Relaxed surfaces of Nb3B2 (P4/mbm)

Miller indices refer to the conventional cell with roughly a = 6.2 Å, c = 3.3 Å. A slab's termination, or an adsorbate's site, needn't be the most stable one. Unless it was free, the lattice is the bulk crystal's, which may come from another functional.

A (100) slab (12 B and 18 Nb atoms), relaxed in r2SCAN:
30
Lattice="3.2963 0 0 0 6.2058 0 0 0 32.5095" pbc="T T F"
Nb 1.648 4.061 7.569
B 0 2.58 8.041
Nb 0 0.051 8.373
B 0 3.869 9.241
Nb 1.648 1.964 9.633
Nb 1.648 5.115 10.487
B 0 0.629 10.92
Nb 0 3.09 11.608
B 0 5.537 12.247
Nb 1.648 1.091 12.705
Nb 1.648 4.2 13.599
B 0 2.433 14.051
Nb 0 6.194 14.701
B 0 3.743 15.356
Nb 1.648 1.983 15.808
Nb 1.648 5.085 16.701
B 0 0.64 17.154
Nb 0 3.091 17.809
B 0 5.536 18.459
Nb 1.648 1.097 18.91
Nb 1.648 4.194 19.805
B 0 2.434 20.262
Nb 0 6.192 20.901
B 0 3.732 21.589
Nb 1.648 2.012 22.022
Nb 1.648 5.066 22.877
B 0 0.766 23.268
Nb 0 3.154 24.137
B 0 5.683 24.469
Nb 1.648 0.958 24.94

A (201) slab (20 B and 30 Nb atoms), relaxed in r2SCAN:
50
Lattice="6.2058 0 0 0 9.054 0 0 0 24.7697" pbc="T T F"
B 5.526 0.723 7.541
B 3.783 5.25 7.541
Nb 4.323 2.833 7.669
Nb 4.986 7.36 7.669
Nb 3.143 0.258 7.786
Nb 6.166 4.785 7.786
Nb 1.047 2.199 8.268
B 2.47 4.332 8.26
Nb 2.056 6.726 8.268
B 0.633 8.859 8.26
B 5.557 3.136 9.657
B 3.752 7.663 9.657
Nb 5.091 0.69 9.874
Nb 4.218 5.217 9.874
Nb 3.111 2.655 10.098
Nb 6.198 7.182 10.098
Nb 1.983 0.107 10.422
Nb 1.12 4.634 10.422
B 0.662 2.22 10.597
B 2.441 6.747 10.597
B 3.749 0.995 11.916
B 5.56 5.522 11.916
Nb 5.115 3.111 12.066
Nb 4.194 7.638 12.066
Nb 0 0.547 12.385
Nb 3.103 5.074 12.385
Nb 2.012 2.51 12.703
Nb 1.091 7.037 12.703
B 2.457 0.099 12.854
B 0.646 4.626 12.854
B 3.765 3.401 14.172
B 5.544 7.928 14.172
Nb 4.223 0.987 14.348
Nb 5.086 5.514 14.348
Nb 0.008 2.965 14.672
Nb 3.095 7.492 14.672
Nb 1.115 0.403 14.896
Nb 1.988 4.93 14.896
B 2.454 2.485 15.112
B 0.649 7.012 15.112
B 5.573 1.289 16.509
Nb 4.15 3.422 16.502
B 3.736 5.816 16.509
Nb 5.159 7.949 16.502
Nb 3.063 0.836 16.984
Nb 0.04 5.363 16.984
Nb 1.22 2.787 17.101
Nb 1.883 7.314 17.101
B 0.68 0.37 17.229
B 2.423 4.897 17.229

A (211) slab (40 B and 60 Nb atoms), relaxed in r2SCAN:
100
Lattice="9.054 0 0 -4.2536 13.2087 0 0 0 25.3952" pbc="T T F"
Nb 8.935 0.09 7.498
Nb -0.182 5.797 8.19
B 6.545 6.044 8.192
Nb 2.192 12.318 8.191
B -0.168 12.654 8.192
B 2.828 2.983 8.383
Nb 6.963 3.702 8.36
B 5.231 9.584 8.361
Nb 0.273 10.25 8.387
Nb 4.383 4.783 8.502
Nb -2.275 11.383 8.501
Nb 2.835 9.128 8.641
B 4.337 11.065 8.594
Nb 0.439 2.538 8.677
B 1.968 4.418 8.722
B 7.365 1.202 8.844
Nb 4.928 1.726 8.853
B 0.669 7.855 8.91
Nb -1.732 8.334 8.87
Nb 2.393 0.793 9.369
Nb 4.833 7.415 9.413
Nb 2.256 6.46 10.122
B 6.451 0.316 10.2
B -0.194 6.929 10.208
Nb 4.639 13.04 10.174
B 5.269 3.673 10.336
B -1.399 10.285 10.36
Nb 0.262 4.471 10.542
Nb 6.76 5.605 10.531
Nb 0.098 12.215 10.536
Nb 2.647 11.057 10.551
Nb 2.845 3.311 10.737
Nb 5.221 9.928 10.714
B 4.365 5.255 10.782
B -2.304 11.865 10.789
Nb 7.364 2.458 10.945
B 3.124 8.604 10.946
B 0.737 1.981 10.964
Nb 0.686 9.08 10.96
Nb 4.797 1.551 11.622
Nb -1.873 8.154 11.633
Nb 2.237 0.629 12.326
B -0.165 1.101 12.297
Nb 4.627 7.22 12.32
B 2.224 7.691 12.27
B -1.402 4.447 12.462
B 0.995 11.055 12.468
Nb 0.105 6.379 12.62
Nb 2.508 12.978 12.623
Nb 2.674 5.235 12.698
Nb 5.074 11.839 12.698
Nb 5.242 4.09 12.776
Nb -1.415 10.7 12.772
B 6.749 6.022 12.934
B 0.099 12.622 12.928
B 3.123 2.778 13.126
Nb 0.72 3.249 13.076
B 5.513 9.368 13.098
Nb 3.11 9.84 13.069
Nb 7.22 2.315 13.763
Nb 0.55 8.918 13.774
Nb 4.661 1.389 14.436
B 2.223 1.865 14.449
B 4.61 8.488 14.431
Nb -2.017 8.011 14.451
B 0.982 5.214 14.614
B 3.397 11.812 14.606
Nb 0.126 0.541 14.681
Nb 2.502 7.159 14.659
Nb -1.553 12.621 14.844
Nb -1.413 4.864 14.864
Nb 5.085 5.998 14.853
Nb 0.996 11.463 14.859
B 6.746 0.184 15.035
B 0.078 6.796 15.059
B 5.541 3.54 15.187
B -1.103 10.153 15.195
Nb 5.508 10.637 15.221
Nb 3.091 4.009 15.273
Nb 0.514 3.054 15.982
Nb 2.954 9.676 16.027
Nb 7.079 2.135 16.526
B 4.678 2.614 16.485
Nb 0.419 8.743 16.542
B -2.018 9.267 16.552
B 3.379 6.051 16.673
Nb 4.908 7.931 16.718
Nb 2.512 1.341 16.754
B -3.244 12.612 16.801
Nb 0.964 5.686 16.893
Nb 3.368 12.295 16.895
Nb 5.074 0.219 17.008
B 0.116 0.885 17.034
Nb -1.616 6.767 17.035
B 2.519 7.486 17.012
B -1.198 4.425 17.203
Nb 5.529 4.672 17.206
B 1.262 11.024 17.203
Nb -1.099 11.36 17.204
Nb 5.466 10.379 17.897

A (110) slab (12 B and 18 Nb atoms), relaxed in r2SCAN:
30
Lattice="3.2963 0 0 0 8.7764 0 0 0 27.9446" pbc="T T F"
Nb 0 0.035 7.492
Nb 1.648 2.085 8.136
B 0 6.66 8.876
Nb 1.648 5.113 9.536
B 0 1.25 9.576
B 0 3.099 9.551
Nb 1.648 8.161 9.622
B 0 6.574 10.613
Nb 1.648 2.19 11.153
Nb 0 4.376 11.728
Nb 0 0.004 11.802
Nb 1.648 6.559 12.424
B 0 2.2 13.047
Nb 1.648 0.626 13.972
Nb 1.648 3.745 13.972
B 0 5.623 13.972
B 0 7.487 13.972
B 0 2.2 14.897
Nb 1.648 6.559 15.521
Nb 0 0.004 16.143
Nb 0 4.376 16.217
Nb 1.648 2.19 16.792
B 0 6.574 17.331
Nb 1.648 8.161 18.323
B 0 1.25 18.369
B 0 3.099 18.394
Nb 1.648 5.113 18.408
B 0 6.66 19.069
Nb 1.648 2.085 19.809
Nb 0 0.035 20.453

A (101) slab (16 B and 24 Nb atoms), relaxed in r2SCAN with the first 16 atoms held:
40
Lattice="6.2058 0 0 0 7.027 0 0 0 26.2117" pbc="T T F"
B 0.654 5.255 10.915
Nb 4.21 1.341 11.127
Nb 1.107 0.557 11.544
B 3.757 3.67 11.757
Nb 0 3.093 12.063
B 2.449 2.515 12.37
Nb 5.098 5.628 12.583
Nb 1.995 4.844 12.999
B 5.552 0.93 13.212
Nb 3.103 0.352 13.519
B 0.654 6.802 13.826
Nb 4.21 2.888 14.038
Nb 1.107 2.103 14.455
B 3.757 5.216 14.668
Nb 0 4.639 14.975
B 2.449 4.061 15.281
B 5.548 4.9 7.632
Nb 3.215 3.992 7.753
B 0.677 3.9 8.051
Nb 4.286 6.746 8.311
Nb 1.043 6.023 8.717
B 3.758 2.05 8.914
Nb 6.202 1.635 8.95
B 2.461 0.937 9.426
Nb 5.087 4.015 9.743
Nb 1.987 3.282 10.062
B 5.553 6.437 10.293
Nb 3.113 5.82 10.579
Nb 5.097 0.136 15.484
Nb 1.979 6.41 15.831
B 5.565 2.504 16.143
Nb 3.104 1.89 16.454
B 0.652 1.302 16.734
Nb 4.169 4.466 16.929
Nb 1.192 3.685 17.314
B 3.739 6.755 17.618
B 2.41 5.678 18.026
Nb 0.021 6.204 17.973
Nb 5.098 1.662 18.234
Nb 1.914 0.797 18.64

A (301) slab (24 B and 36 Nb atoms), relaxed in r2SCAN:
60
Lattice="6.2058 0 0 0 11.6749 0 0 0 25.5246" pbc="T T F"
B 3.749 8.574 7.648
Nb 6.138 8.437 7.949
Nb 2.274 10.255 7.999
Nb 4.31 6.388 8.15
B 5.533 4.309 8.403
B 2.395 7.955 8.499
Nb 3.146 3.898 8.743
Nb 1.034 5.889 8.852
Nb 4.979 1.985 8.975
B 0.626 3.548 9.301
B 3.744 11.533 9.26
Nb 6.2 11.144 9.55
Nb 2.029 1.462 9.689
Nb 4.235 9.173 9.86
B 5.558 7.08 10.026
B 2.422 10.814 10.264
Nb 1.104 8.727 10.475
Nb 3.106 6.693 10.561
Nb 5.084 4.724 10.71
B 3.739 2.649 10.89
B 0.66 6.377 11.123
Nb 6.192 2.262 11.411
Nb 1.979 4.262 11.364
Nb 4.204 0.288 11.543
B 5.569 9.889 11.776
B 2.44 1.928 11.991
Nb 3.102 9.518 12.328
Nb 1.099 11.507 12.255
Nb 5.111 7.531 12.392
B 3.746 5.418 12.66
B 0.643 9.178 12.865
Nb 2.008 7.065 13.133
Nb 6.205 5.078 13.197
Nb 4.201 3.09 13.27
B 5.543 0.993 13.533
B 2.466 4.707 13.748
Nb 1.101 2.633 13.981
Nb 3.089 0.66 14.114
Nb 5.082 10.334 14.161
B 3.762 8.219 14.401
B 0.636 0.273 14.635
Nb 1.981 9.872 14.815
Nb 4.207 5.869 15.05
Nb 0.003 7.903 14.963
B 5.525 3.783 15.26
B 2.456 7.517 15.499
Nb 1.132 5.423 15.665
Nb 5.132 1.46 15.836
Nb 3.097 3.452 15.975
B 3.729 11.048 16.223
B 0.641 3.063 16.264
Nb 1.876 0.936 16.55
Nb 4.137 8.707 16.672
Nb 0.043 10.698 16.782
B 5.498 6.641 17.026
B 2.43 10.287 17.122
Nb 1.207 8.208 17.374
Nb 5.377 4.341 17.526
Nb 3.035 6.16 17.576
B 0.646 6.022 17.877

A (111) slab (32 B and 48 Nb atoms), relaxed in r2SCAN:
80
Lattice="7.027 0 0 -3.0926 13.7094 0 0 0 25.3222" pbc="T T F"
B 2.074 0.081 7.616
B 3.108 1.392 7.607
Nb 0.958 2.034 7.92
Nb -0.669 8.957 7.915
B 6.071 3.567 8.12
B 4.576 10.383 8.108
Nb 5.373 1.211 8.589
Nb 1.162 4.727 8.629
Nb 3.928 8.07 8.604
Nb -0.313 11.582 8.567
Nb 3.707 3.391 8.735
Nb -2.823 12.751 8.724
Nb 5.657 5.816 8.785
Nb 2.264 10.317 8.787
B 3.358 5.729 9.479
B 1.87 12.562 9.483
Nb 2.977 0.427 9.748
Nb 1.416 7.298 9.699
B 0.577 1.14 10.021
B 1.748 2.602 10.035
B -0.955 7.98 9.99
B 0.232 9.469 9.975
Nb -0.576 3.248 10.449
Nb -2.082 10.119 10.449
B 4.502 4.806 10.6
B 3 11.671 10.597
Nb 5.686 0.257 11.331
Nb 3.921 2.471 11.34
Nb 2.184 4.681 11.339
Nb -0.353 5.903 11.319
Nb 4.135 7.114 11.341
Nb 2.396 9.321 11.312
Nb 0.66 11.536 11.33
Nb -1.887 12.761 11.332
B 3.358 0.125 12.129
B 1.811 6.981 12.106
Nb 1.376 1.695 12.284
Nb -0.147 8.556 12.259
B 6.076 2.358 12.665
B 0.217 3.821 12.669
B 4.559 9.216 12.654
B -1.3 10.679 12.657
Nb 3.4 11.341 13.038
Nb 4.923 4.481 13.063
B 2.965 6.055 13.216
B 1.418 12.912 13.193
Nb 6.663 0.275 13.99
Nb 4.117 1.501 13.993
Nb 2.381 3.715 14.011
Nb 0.642 5.923 13.981
Nb 5.129 7.133 14.003
Nb 2.592 8.356 13.983
Nb 0.855 10.565 13.982
Nb -0.909 12.779 13.991
B 1.777 1.366 14.726
B 0.274 8.23 14.722
Nb -0.169 2.917 14.873
Nb -1.675 9.788 14.873
B 4.544 3.568 15.347
B 5.731 5.057 15.333
B 3.028 10.434 15.288
B 4.199 11.896 15.301
Nb 3.361 5.739 15.623
Nb 1.799 12.609 15.575
B 2.907 0.474 15.839
B 1.418 7.308 15.843
Nb 2.512 2.719 16.535
Nb -0.881 7.22 16.537
Nb 0.572 0.285 16.599
Nb 1.069 9.645 16.587
Nb 0.849 4.967 16.718
Nb 3.614 8.309 16.693
Nb -0.596 11.825 16.733
Nb 5.09 1.454 16.756
B 0.201 2.653 17.214
B -1.295 9.469 17.202
Nb 5.445 4.079 17.408
Nb 3.819 11.003 17.402
B 1.668 11.644 17.715
B 2.703 12.955 17.706

A (221) slab (24 B and 36 Nb atoms), relaxed in r2SCAN with the first 22 atoms held:
60
Lattice="8.7764 0 0 4.3882 7.9195 0 0 0 25.3596" pbc="T T F"
Nb 2.194 2.032 10.664
B 6.582 3.76 11.043
Nb 5.016 5.644 11.186
Nb 8.148 5.644 11.186
B 6.582 7.529 11.33
Nb 6.582 1.337 11.709
Nb 4.388 3.057 12.1
Nb 8.776 3.057 12.1
B 10.046 7.016 12.1
B 11.895 7.016 12.1
Nb 10.97 4.776 12.49
B 6.582 6.504 12.869
Nb 0.628 0.469 13.013
Nb 3.76 0.469 13.013
B 2.194 2.353 13.156
Nb 6.582 4.081 13.536
B 5.658 1.841 13.926
B 7.507 1.841 13.926
Nb 4.388 5.801 13.926
Nb 8.776 5.801 13.926
Nb 10.97 7.52 14.317
B 2.194 1.328 14.696
B 10.97 6.188 7.57
Nb 5.13 0.181 7.657
Nb 8.034 0.181 7.657
B 6.582 1.88 7.882
Nb 2.194 3.786 8.179
Nb 4.433 5.509 8.347
Nb 8.731 5.509 8.347
B 1.315 1.503 8.497
B 3.073 1.503 8.497
Nb 6.582 7.211 8.955
Nb 5.015 2.884 9.316
Nb 8.15 2.884 9.316
B 6.582 0.932 9.352
B 6.582 4.799 9.525
Nb 10.97 6.496 9.927
B 3.135 4.286 10.242
B 10.029 4.286 10.242
Nb 4.376 0.297 10.266
Nb 8.789 0.297 10.266
Nb 3.76 3.227 14.864
Nb 9.404 3.227 14.864
B 10.97 5.112 15.015
Nb 6.582 6.822 15.256
B 5.635 4.58 15.747
B 7.53 4.58 15.747
Nb 4.387 0.625 15.895
Nb 8.778 0.625 15.895
Nb 6.582 2.357 16.084
B 10.97 4.098 16.574
B 10.97 7.841 16.645
Nb 3.805 5.948 16.662
Nb 9.36 5.948 16.662
Nb 2.194 1.624 17.059
B 5.732 7.275 17.43
B 7.433 7.275 17.43
Nb 4.386 3.358 17.536
Nb 8.779 3.358 17.536
Nb 6.582 5.172 17.789

A (001) slab (16 B and 24 Nb atoms), relaxed in r2SCAN with the first 20 atoms held:
40
Lattice="6.2058 0 0 0 6.2058 0 0 0 26.3171" pbc="T T F"
Nb 0 0 10.686
B 3.757 0.654 10.686
B 0.654 2.449 10.686
Nb 3.103 3.103 10.686
B 5.552 3.757 10.686
B 2.449 5.552 10.686
Nb 1.995 1.107 12.334
Nb 5.098 1.995 12.334
Nb 1.107 4.21 12.334
Nb 4.21 5.098 12.334
Nb 0 0 13.983
B 3.757 0.654 13.983
B 0.654 2.449 13.983
Nb 3.103 3.103 13.983
B 5.552 3.757 13.983
B 2.449 5.552 13.983
Nb 1.995 1.107 15.631
Nb 5.098 1.995 15.631
Nb 1.107 4.21 15.631
Nb 4.21 5.098 15.631
Nb 0 0 7.321
Nb 3.103 3.103 7.321
B 3.709 0.606 7.544
B 0.606 2.497 7.544
B 5.6 3.709 7.544
B 2.497 5.6 7.544
Nb 1.961 1.142 9.026
Nb 5.064 1.961 9.026
Nb 1.142 4.244 9.026
Nb 4.244 5.064 9.026
Nb 0 0 17.295
B 3.763 0.66 17.311
B 0.66 2.443 17.311
Nb 3.103 3.103 17.295
B 5.546 3.763 17.311
B 2.443 5.546 17.311
Nb 2.004 1.099 18.833
Nb 5.107 2.004 18.833
Nb 1.099 4.202 18.833
Nb 4.202 5.107 18.833

A (210) slab (32 B and 48 Nb atoms), relaxed in r2SCAN:
80
Lattice="3.2963 0 0 0 27.7534 0 0 0 25.8814" pbc="T T F"
Nb 0 26.315 7.487
B 0 6.49 7.971
B 0 20.385 7.951
B 0 23.882 8.126
B 0 9.927 8.158
Nb 1.648 8.266 8.29
Nb 1.648 22.183 8.275
Nb 0 2.772 8.633
Nb 0 16.601 8.683
Nb 1.648 0.448 8.753
Nb 1.648 14.387 8.821
Nb 1.648 5.074 8.872
Nb 1.648 18.972 8.852
Nb 1.648 11.177 9.246
Nb 1.648 25.1 9.285
B 0 9.382 9.794
B 0 23.254 9.759
B 0 13.039 9.898
B 0 26.878 9.861
Nb 0 6.936 10.22
Nb 0 20.82 10.201
B 0 0.912 10.427
B 0 14.801 10.438
B 0 4.429 10.619
B 0 18.309 10.613
Nb 1.648 2.679 10.995
Nb 1.648 16.56 11.022
Nb 1.648 8.837 11.481
Nb 0 11.144 11.539
Nb 1.648 22.7 11.482
Nb 0 25.001 11.581
Nb 1.648 13.416 11.695
Nb 1.648 27.268 11.661
Nb 1.648 5.606 12.046
Nb 1.648 19.489 12.031
B 0 3.831 12.39
B 0 17.727 12.402
B 0 21.314 12.642
B 0 7.428 12.652
Nb 0 1.379 12.929
Nb 0 15.274 12.952
B 0 9.224 13.23
B 0 23.092 13.24
B 0 12.821 13.492
B 0 26.678 13.479
Nb 1.648 11.046 13.836
Nb 1.648 24.916 13.85
Nb 1.648 3.236 14.186
Nb 1.648 17.138 14.221
Nb 0 5.508 14.343
Nb 0 19.404 14.3
Nb 1.648 7.815 14.401
Nb 1.648 21.706 14.4
Nb 1.648 0.093 14.859
Nb 1.648 13.974 14.886
B 0 12.223 15.262
B 0 26.097 15.268
B 0 1.851 15.443
B 0 15.74 15.454
Nb 0 9.716 15.662
Nb 0 23.586 15.68
B 0 3.613 15.984
B 0 17.527 16.02
B 0 7.27 16.088
B 0 21.151 16.123
Nb 1.648 5.475 16.635
Nb 1.648 19.306 16.596
Nb 1.648 11.578 17.009
Nb 1.648 25.434 17.029
Nb 1.648 2.265 17.06
Nb 1.648 16.204 17.129
Nb 0 0.051 17.198
Nb 0 13.881 17.248
Nb 1.648 8.386 17.591
Nb 1.648 22.223 17.607
B 0 6.725 17.724
B 0 20.523 17.756
B 0 10.162 17.91
B 0 24.02 17.931
Nb 0 18.09 18.395

A (310) slab (24 B and 36 Nb atoms), relaxed in r2SCAN:
60
Lattice="3.2963 0 0 0 19.6246 0 0 0 25.7277" pbc="T T F"
Nb 1.648 11.449 7.696
B 0 17.524 7.667
Nb 1.648 8.231 7.778
Nb 0 13.676 7.87
Nb 0 3.895 7.951
B 0 6.597 8.023
Nb 1.648 19.262 8.222
B 0 1.337 8.301
Nb 1.648 16.006 8.37
B 0 9.97 8.59
Nb 1.648 5.601 9.419
B 0 11.67 9.354
Nb 1.648 2.407 9.593
B 0 0.511 9.836
Nb 0 7.915 9.955
B 0 15.117 10.03
Nb 0 17.655 9.958
Nb 1.648 13.326 10.185
B 0 4.079 10.408
Nb 1.648 10.147 10.407
B 0 5.736 11.273
Nb 1.648 19.343 11.479
Nb 1.648 16.09 11.592
B 0 14.295 11.728
Nb 0 1.978 11.877
Nb 0 11.8 11.906
Nb 1.648 7.428 12.147
B 0 9.261 12.064
Nb 1.648 4.2 12.268
B 0 17.805 12.449
B 0 19.482 13.279
Nb 1.648 13.462 13.46
Nb 1.648 10.234 13.58
B 0 8.401 13.664
Nb 0 5.862 13.822
Nb 0 15.684 13.851
B 0 3.368 13.999
Nb 1.648 1.572 14.135
Nb 1.648 17.943 14.249
B 0 11.926 14.455
Nb 1.648 7.515 15.32
B 0 13.583 15.319
Nb 1.648 4.337 15.543
B 0 2.545 15.698
Nb 0 0.007 15.77
Nb 0 9.747 15.773
B 0 17.151 15.891
Nb 1.648 15.255 16.135
Nb 1.648 12.061 16.308
B 0 5.992 16.373
B 0 7.692 17.138
Nb 1.648 1.656 17.358
B 0 16.325 17.427
Nb 1.648 18.025 17.506
B 0 11.065 17.705
Nb 0 13.767 17.776
Nb 0 3.986 17.857
Nb 1.648 9.432 17.95
Nb 1.648 6.213 18.032
B 0 0.138 18.061
